Relaxed structures: amorphous Zn52In28Mg20 oxide

A learned potential made each cell by melting and quenching, and DFT then relaxed it at 0 K.

A cell of the glass, with its volume free (In14Mg9O55Zn25), relaxed in r2SCAN+rVV10:
103
Lattice="10.8049 0 0 0 10.8049 0 0 0 10.8049" pbc="T T T"
O 7.934 1.922 0.041
O 10.632 3.886 0.113
In 3.702 6.38 0.077
O 8.654 5.597 0.639
O 2.429 7.907 0.604
Mg 1.179 0.98 0.79
O 7.287 8.157 0.929
Zn 4.271 0.989 0.997
O 2.657 4.799 1.141
O 5.418 5.658 1.115
O 10.441 8.703 1.14
O 2.679 10.61 1.228
Zn 8.874 7.373 1.499
O 4.976 8.48 1.828
In 4.541 3.873 1.906
Mg 9.91 4.561 1.92
O 8.346 10.675 1.968
In 7.465 1.81 2.069
O 5.739 0.449 2.153
Mg 6.699 9.515 2.306
Zn 10.197 10.415 2.392
O 0.346 1.357 2.499
Zn 0.445 7.696 2.507
In 3.133 9.011 2.512
O 3.339 2.27 2.57
Mg 5.354 6.733 2.846
O 9.81 6.478 2.947
O 8.883 3.199 2.966
Zn 2.276 5.474 3.002
O 6.085 2.993 3.121
Mg 1.593 2.684 3.327
O 0.677 4.463 3.411
O 2.005 7.449 3.419
Zn 4.634 1.326 3.636
O 4.091 5.2 3.57
O 6.786 5.973 4.051
O 3.303 10.376 4.142
Zn 10.015 1.861 4.151
O 6.881 9.246 4.235
In 7.492 3.943 4.421
O 10.42 10.363 4.395
O 4.476 7.614 4.6
In 10.374 5.791 4.837
Zn 7.348 0.212 4.886
Zn 7.526 7.483 4.967
O 1.107 2.048 5.129
O 8.34 1.798 5.226
In 4.961 9.51 5.228
In 1.532 10.753 5.231
O 5.471 0.841 5.304
Mg 5.048 5.716 5.264
Zn 2.652 7.285 5.353
O 9.316 7.558 5.783
Zn 9.473 9.514 5.768
O 9.046 4.57 5.944
O 6.143 4.177 6.119
O 1.088 6.278 6.113
O 1.803 8.856 6.204
Zn 5.436 2.374 6.493
O 7.657 10.187 6.738
O 6.688 7.182 6.818
Zn 1.977 2.526 6.876
O 3.801 6.097 6.86
Zn 8.25 1.254 7.192
Zn 0.306 7.798 7.209
O 1.998 0.58 7.289
O 4.735 9.384 7.306
Zn 10.052 3.546 7.351
In 7.545 5.297 7.437
O 3.846 2.773 7.581
Zn 4.954 7.429 7.749
O 10.067 9.378 7.719
Zn 2.869 9.619 7.655
Mg 1.822 5.652 7.794
O 1.048 3.851 7.945
O 6.494 1.674 8.046
O 9.883 1.691 8.04
Zn 4.379 4.591 8.044
In 8.125 8.505 7.999
Mg 5.997 10.592 8.289
In 0.391 0.166 8.635
O 8.65 3.971 8.764
O 6.06 4.88 9.01
O 0.41 6.648 8.986
O 8.285 6.71 8.957
O 1.666 9.352 9.176
Mg 3.793 1.685 9.25
O 3.01 5.236 9.299
O 7.31 9.786 9.515
In 6.673 3.004 9.657
O 5.119 7.507 9.696
Zn 9.746 5.477 9.761
O 4.595 10.688 9.835
Zn 9.674 2.432 10.014
O 2.047 1.818 10.067
In 1.749 3.853 10.202
Zn 0.725 8.007 10.34
Zn 3.085 9.575 10.437
O 10.353 0.502 10.532
In 6.87 6.33 10.54
Zn 5.771 9.084 10.688
O 4.856 2.644 10.772
Zn 8.524 10.628 10.762

A cell of the glass, with its volume free (In12Mg10O52Zn24), relaxed in r2SCAN+rVV10:
98
Lattice="10.6659 0 0 0 10.6659 0 0 0 10.6659" pbc="T T T"
In 2.236 2.731 0.076
O 8.289 4.516 0.139
In 7.956 0.313 0.23
O 0.475 7.37 0.329
O 3.548 1.088 0.564
O 6.047 9.636 0.813
Zn 2.285 7.396 0.932
In 9.819 3.106 0.986
In 4.534 5.394 1.244
O 6.45 6.331 1.416
Zn 10.087 8.535 1.469
O 2.901 9.16 1.634
O 1.15 2.815 1.911
O 8.511 1.736 1.971
O 9.983 5.031 1.995
O 8.596 9.642 1.979
In 4.53 10.486 2.124
O 2.78 5.956 2.209
In 6.963 8.284 2.248
Mg 1.181 4.782 2.439
Mg 8.095 5.311 2.381
Zn 6.826 2.626 2.53
O 5.108 3.868 2.619
O 0.603 8.016 2.936
O 5.724 1.195 3.205
Zn 9.137 0.413 3.316
O 8.286 7.066 3.344
Zn 1.702 9.576 3.259
O 3.089 0.571 3.507
Zn 1.412 1.728 3.464
O 5.536 8.97 3.626
Zn 4.148 2.463 3.75
O 7.583 3.969 3.838
Zn 2.189 6.968 3.789
O 0.321 0.19 3.881
Zn 10.16 6.804 4.073
Zn 5.772 4.615 4.326
O 1.008 5.518 4.263
Zn 6.369 10.55 4.505
O 2.39 2.929 4.701
O 2.811 8.462 4.807
O 8.19 10.63 5.035
Zn 0.685 3.905 5.178
Zn 7.667 6.826 5.165
Mg 4.691 7.969 5.153
O 10.15 2.43 5.271
O 5.764 6.282 5.253
Zn 3.391 10.61 5.279
O 4.932 3.263 5.461
O 9.105 5.584 5.603
In 8.505 3.593 5.792
O 10.503 7.88 5.775
Zn 9.126 9.117 5.799
Zn 0.262 0.74 5.863
O 5.153 0.037 6.063
Mg 1.56 8.619 6.406
In 3.166 3.718 6.545
O 1.954 10.602 6.499
O 7.458 8.113 6.622
Zn 5.512 1.889 6.692
Mg 8.072 0.557 7.009
O 7.349 2.329 7.04
O 1.234 4.375 7.044
In 10.435 6.064 7.188
O 4.445 7.951 7.163
O 9.846 10.501 7.261
In 5.845 6.368 7.418
O 3.991 5.261 7.673
Mg 5.432 9.574 7.655
O 9.326 4.035 7.819
O 1.395 7.329 7.894
O 4.087 2.201 8.03
Mg 2.658 0.518 8.227
Mg 3.171 6.872 8.423
O 7.075 10.334 8.432
Mg 0.344 3.376 8.498
In 8.158 8.549 8.628
O 6.456 4.747 8.673
O 9.455 6.893 8.891
O 1.446 1.86 8.984
Zn 4.72 3.908 8.95
Zn 10.546 0.413 9.086
In 7.862 3.169 9.077
O 4.221 10.11 9.13
O 6.454 7.48 9.255
Mg 0.326 8.255 9.296
O 1.421 9.861 9.268
Zn 5.016 1.095 9.824
O 9.373 1.79 9.933
O 9.381 9.533 10.059
Zn 7.113 5.915 10.195
Zn 5.03 8.518 10.21
O 6.614 1.914 10.335
O 0.575 4.158 10.285
O 3.792 7.034 10.345
O 3.819 4.012 10.583
Zn 10.112 5.743 10.613
Zn 2.608 10.101 10.654

A cell of the glass, with its volume free (In14Mg9O55Zn25), relaxed in r2SCAN+rVV10:
103
Lattice="10.7303 0 0 0 10.7303 0 0 0 10.7303" pbc="T T T"
In 6.405 2.195 0.052
O 8.074 6.333 0.073
In 6.454 7.817 0.139
O 10.64 8.589 0.131
O 2.036 10.295 0.095
Zn 3.479 5.876 0.396
O 8.149 3.305 0.609
Mg 0.704 4.255 0.624
Zn 1.828 8.42 0.644
Zn 3.944 10.648 0.585
O 9.615 0.463 0.854
In 1.03 1.008 1.291
O 2.573 4.426 1.255
O 5.021 6.669 1.331
O 7.475 8.775 1.721
In 9.651 9.261 1.822
O 6.516 1.17 1.887
O 3.065 1.495 1.935
O 10.206 5.176 1.921
Zn 8.569 6.279 1.913
Zn 9.326 3.471 2.129
Zn 8.454 1.058 2.256
O 4.346 9.712 2.275
O 0.419 2.714 2.439
O 2.018 7.577 2.353
Zn 3.959 7.865 2.582
Mg 6.226 10.051 2.661
O 0.705 10.195 2.836
In 2.91 3.28 3.015
Zn 5.522 5.736 3.01
O 4.937 3.912 3.133
O 9.693 7.572 3.098
In 0.635 6.261 3.24
O 7.38 6.135 3.439
Zn 3.617 0.33 3.609
In 6.332 2.546 3.611
O 8.383 2.567 3.551
O 8.716 10.286 3.57
Zn 1.709 8.918 3.893
O 1.765 4.687 4.134
O 4.171 6.636 4.205
In 8.058 8.247 4.219
Zn 10.395 0.2 4.313
Zn 0.349 3.358 4.332
O 5.336 1.029 4.513
O 6.27 9.187 4.463
O 2.705 1.845 4.711
O 3.301 9.484 4.894
O 1.111 7.312 5.038
Zn 7.974 5.274 5.063
O 9.675 4.497 5.301
O 10.571 1.816 5.351
Mg 8.807 2.58 5.516
In 4.898 8.07 5.573
In 2.626 5.875 5.675
Zn 4.247 2.158 5.849
O 6.957 3.51 5.776
O 0.59 10.014 5.946
Mg 6.276 10.694 5.893
O 6.546 6.475 5.997
Zn 1.492 1.154 6.129
Zn 5.585 4.872 6.153
O 8.801 8.518 6.223
O 3.923 4.123 6.345
O 8 0.891 6.357
Zn 10.662 7.983 6.404
Zn 2.391 9.187 6.583
Zn 9.469 10.447 6.873
O 3.433 7.364 6.98
Zn 10.173 4.802 7.182
O 5.913 9.177 7.193
O 5.214 1.282 7.3
O 1.363 5.106 7.254
In 7.341 7.578 7.62
In 7.108 2.272 7.701
O 2.102 1.93 7.787
Mg 2.654 3.773 7.81
O 8.763 6.022 8.035
O 9.34 3.139 8.096
O 0.49 7.915 8.238
O 2.892 9.826 8.269
Mg 3.657 0.862 8.496
O 10.359 0.159 8.562
Zn 0.209 2.04 8.756
Mg 1.549 6.301 8.819
Mg 4.05 8.224 8.812
Zn 6.279 10.123 8.868
O 5.726 6.923 8.986
O 6.562 3.746 9.13
Zn 5.23 5.122 9.053
Mg 1.094 9.661 9.146
O 8.021 8.814 9.317
O 7.325 0.927 9.373
O 3.466 4.533 9.41
In 9.664 7.282 9.613
In 8.603 4.508 9.666
Zn 8.935 10.598 9.846
O 0.014 5.373 9.854
O 2.729 7.288 10.042
O 4.431 1.618 10.211
O 5.1 9.372 10.179
O 1.091 2.527 10.423
Zn 3.066 2.927 10.687

A cell of the glass, with its volume free (In12Mg10O52Zn24), relaxed in r2SCAN+rVV10:
98
Lattice="10.6833 0 0 0 10.6833 0 0 0 10.6833" pbc="T T T"
Zn 8.964 5.813 0.121
O 6.99 6.312 0.145
Zn 1.704 9.803 0.115
Zn 2.586 1.883 0.418
Mg 4.96 10.582 0.356
O 9.473 3.989 0.528
O 1.961 5.994 0.512
O 8.865 9.195 0.625
O 4.694 4.328 0.725
Zn 7.107 8.248 0.651
O 0.875 0.809 0.784
In 8.136 0.446 1.202
O 6.99 2.379 1.339
Zn 2.719 7.403 1.47
O 3.998 1.132 1.572
O 1.934 3.266 1.613
O 9.85 6.464 1.72
O 1.395 8.759 1.661
In 0.661 4.963 1.847
Zn 10.148 8.362 1.786
In 5.92 5.804 1.919
O 6.299 10.261 1.918
Mg 8.566 3.376 2.216
O 4.383 7.496 2.306
Mg 0.514 1.894 2.443
Zn 3.634 3.695 2.368
Zn 5.782 1.449 2.585
O 9.267 1.369 2.606
O 7.127 7.541 2.575
O 10.387 3.601 3.176
Mg 8.664 6.547 3.248
O 7.515 4.803 3.258
Zn 3.32 0.835 3.419
O 4.726 4.98 3.401
Mg 1.166 9.5 3.449
In 5.793 8.811 3.515
O 1.448 0.682 3.737
O 10.069 8.636 3.725
O 1.421 5.748 3.763
O 3.943 2.574 3.974
In 3.415 6.41 4.214
O 6.706 1.766 4.317
Zn 8.718 1.633 4.412
Zn 5.644 3.509 4.389
O 4.525 10.309 4.408
O 2.152 8.235 4.586
Mg 0.4 7.28 4.81
O 9.545 6.025 4.931
In 0.251 4.3 5.084
O 4.936 7.617 5.179
O 7.166 9.289 5.348
In 7.827 4.872 5.443
Zn 9.159 9.362 5.366
Zn 0.993 0.96 5.636
O 9.036 3.216 5.641
O 9.748 0.525 5.735
Zn 3.288 3.178 5.725
In 5.973 0.431 5.832
O 3.241 5.188 5.911
In 3.481 9.1 5.911
O 1.417 2.806 6.078
O 5.991 4.214 6.195
Zn 6.47 7.69 6.402
O 10.392 8.229 6.516
O 4.524 1.989 6.776
O 2.162 10.585 6.816
O 7.74 6.342 6.948
Mg 9.079 1.854 7.013
O 0.46 5.245 7.093
Mg 4.637 5.231 7.245
Mg 9.67 6.56 7.246
O 7.27 1.188 7.335
O 4.906 9.888 7.339
Zn 2.146 6.092 7.381
Zn 1.072 9.09 7.536
Zn 6.145 2.812 7.615
O 2.718 7.903 7.67
Zn 1.301 3.524 7.992
O 5.439 6.792 8.107
In 3.596 0.816 8.257
O 10.146 2.682 8.41
O 3.079 4.643 8.469
Zn 7.088 5.943 8.852
In 4.508 8.43 8.864
Zn 6.877 0.268 9.008
O 6.94 3.873 9.069
O 2.079 1.945 9.198
O 9.204 6.816 9.163
O 0.364 9.726 9.243
In 0.044 1.109 9.607
O 5.268 1.372 9.618
Zn 9.623 8.548 9.638
Zn 8.661 3.143 9.693
O 8.55 1.046 9.908
O 6.195 9.319 9.939
O 3.418 9.861 9.95
Zn 3.215 4.885 10.313
Mg 5.865 3.019 10.556

A cell of the glass, with its volume free (In14Mg9O54Zn24), relaxed in r2SCAN+rVV10:
101
Lattice="10.8787 0 0 0 10.8787 0 0 0 10.8787" pbc="T T T"
O 5.384 5.618 0.113
Zn 2.711 0.754 0.161
Zn 0.894 3.145 0.236
O 2.167 4.916 0.171
O 3.538 8.093 0.246
O 8.212 6.157 0.315
Zn 1.669 8.509 0.607
In 4.837 9.705 0.716
O 0.188 7.221 0.913
Zn 8.77 4.224 1.034
O 6.86 9.252 0.98
O 10.601 4.009 1.501
Zn 4.117 6.713 1.451
O 6.72 1.387 1.591
Zn 7.39 7.415 1.588
Zn 0.518 0.09 1.722
O 1.366 1.828 1.916
Mg 6.003 4.934 1.878
In 1.07 5.649 1.907
O 3.528 10.829 1.86
Zn 7.757 10.686 1.974
Zn 10.14 8.478 2.227
O 9.648 10.455 2.379
O 5.788 6.779 2.503
O 1.104 9.095 2.498
O 4.733 3.647 2.679
O 7.638 4.252 2.687
O 2.832 6.27 2.791
O 8.764 7.34 2.993
In 3.06 1.582 3.217
Mg 0.312 3.107 3.227
In 6.409 2.501 3.365
O 10.875 5.36 3.743
Zn 3.55 4.763 3.841
Mg 8.87 5.392 3.765
O 7.423 10.353 3.903
In 2.363 9.299 4.029
Zn 9.166 0.514 4.101
O 4.89 1.052 4.149
O 2.163 3.374 4.126
O 9.68 2.367 4.156
Mg 5.383 7.161 4.31
Zn 8.226 8.63 4.352
O 4.258 8.771 4.558
O 2.009 0.342 4.665
Mg 5.719 10.077 4.828
O 4.269 5.912 5.349
O 6.429 2.923 5.422
In 0.182 6.591 5.372
O 6.693 8.014 5.414
O 1.658 8.051 5.705
O 9.64 8.096 5.685
O 8.801 5.458 5.78
Zn 1.817 3.699 6.018
O 9.152 0.37 6.08
In 4.776 1.802 6.082
Zn 9.789 2.236 6.068
Zn 3.551 7.557 6.085
Zn 7.442 4.147 6.407
Zn 1.598 0.526 6.533
O 5.836 0.011 6.644
O 0.742 2.267 6.813
O 3.623 3.407 6.837
O 0.838 5.23 6.828
Zn 9.917 9.628 6.799
In 7.887 7.187 6.885
Zn 4.607 5.058 7.092
Mg 7.636 0.162 7.252
O 3.369 0.783 7.432
O 8.755 3.123 7.489
Mg 9.876 4.757 7.628
O 6.431 5.49 7.587
Mg 1.559 8.545 7.688
O 3.496 8.484 7.792
O 8.178 9.16 7.79
O 0.592 10.199 7.768
In 4.638 10.19 8.23
O 8.804 6.195 8.531
Zn 3.51 2.39 8.571
Zn 0.564 2.315 8.697
O 3.603 5.712 8.682
In 1.562 5.493 8.976
O 0.773 7.398 9.004
O 7.364 0.694 9.19
Zn 8.759 2.271 9.247
O 0.003 4.18 9.281
Zn 4.25 7.396 9.354
O 5.668 8.751 9.437
O 5.032 3.2 9.474
In 7.009 5.27 9.601
Mg 10.76 10.433 9.635
In 7.588 9.507 9.788
O 10.278 1.396 9.911
O 2.173 2.253 9.919
O 4.572 0.363 10.148
In 9.849 7.109 10.091
O 7.708 3.45 10.442
Zn 3.918 4.477 10.401
O 9.485 9.136 10.434
In 6.156 1.854 10.532
O 1.327 10.285 10.864

A cell of the glass, with its volume free (In12Mg9O51Zn24), relaxed in r2SCAN+rVV10:
96
Lattice="10.6555 0 0 0 10.6555 0 0 0 10.6555" pbc="T T T"
O 8.049 3.371 0.081
Mg 10.049 3.549 0.168
O 6.24 6.372 0.437
O 0.956 2.336 0.505
Mg 10.156 7.221 0.799
In 2.908 8.623 0.798
Zn 1.033 0.438 1.01
O 3.759 3.808 0.986
O 9.649 5.333 0.96
O 9.917 10.318 1.084
O 4.843 9.383 1.245
In 7.571 5.023 1.281
O 3.69 6.758 1.484
O 7.145 1.231 1.764
In 5.054 2.289 1.758
O 7.442 8.405 1.839
Zn 5.49 7.527 1.963
Zn 1.068 3.073 2.225
Zn 3.122 5.161 2.366
In 8.332 10.268 2.378
O 6.267 3.784 2.492
O 1.961 10.015 2.495
O 1.25 4.906 2.613
O 10.088 7.496 2.762
Zn 7.965 2.606 2.922
O 9.853 2.703 2.981
Mg 10.115 5.453 3.023
Zn 5.34 9.934 3.113
O 8.092 5.424 3.335
Zn 8.189 7.371 3.332
Zn 0.581 8.91 3.319
O 4.62 1.084 3.45
Zn 2.74 0.656 3.782
O 4.941 8.137 3.771
O 1.89 2.472 3.862
O 9.864 10.325 4.089
O 7.02 10.376 4.137
Zn 6.504 4.572 4.245
O 3.322 5.497 4.269
Mg 1.681 4.414 4.538
Mg 3.281 7.427 4.546
In 0.062 1.578 4.572
O 7.563 2.936 4.884
O 1.536 8.149 4.89
O 10.518 5.179 5.034
O 7.698 7.611 5.186
In 6.345 1.317 5.328
Zn 5.844 7.351 5.359
In 8.518 9.449 5.489
O 1.774 0.569 5.61
Mg 8.957 4.185 5.737
O 5.849 5.314 5.817
Zn 0.362 6.861 5.76
Zn 3.939 5.178 6.11
O 10.093 2.588 6.269
Mg 1.131 9.484 6.27
O 4.794 2.008 6.421
Zn 2.825 2.06 6.366
O 2.384 3.991 6.38
O 4.147 7.252 6.362
O 10.02 8.48 6.594
O 7.675 0.184 6.779
O 8.318 5.224 7.44
Zn 6.383 5.91 7.613
In 9.197 1.51 7.798
O 0.478 6.271 7.766
O 2.165 9.315 7.832
In 0.95 4.184 7.851
Zn 3.904 8.345 7.878
In 9.117 7.139 7.981
Zn 6.691 9.697 8.041
O 6.97 7.712 8.222
In 5.15 2.596 8.408
O 4.828 10.066 8.429
O 3.009 2.14 8.491
O 7.297 2.23 8.451
Mg 3.05 0.214 8.635
O 10.211 10.607 8.636
O 5.4 4.647 8.76
O 10.07 3.264 8.873
Zn 8.096 3.995 8.88
Zn 1.768 6.717 9.202
Zn 0.94 9.41 9.313
O 2.234 4.818 9.475
O 3.618 7.413 9.539
O 9.075 7.844 9.944
Zn 9.156 9.851 10.049
O 7.224 10.11 9.959
Zn 2.532 3.005 10.224
In 4.305 5.581 10.324
Zn 5.222 10.367 10.345
Zn 7.272 1.56 10.443
O 5.214 1.68 10.389
Mg 7.162 8.013 10.389
O 2.372 10.42 10.399
O 1.089 7.922 10.6
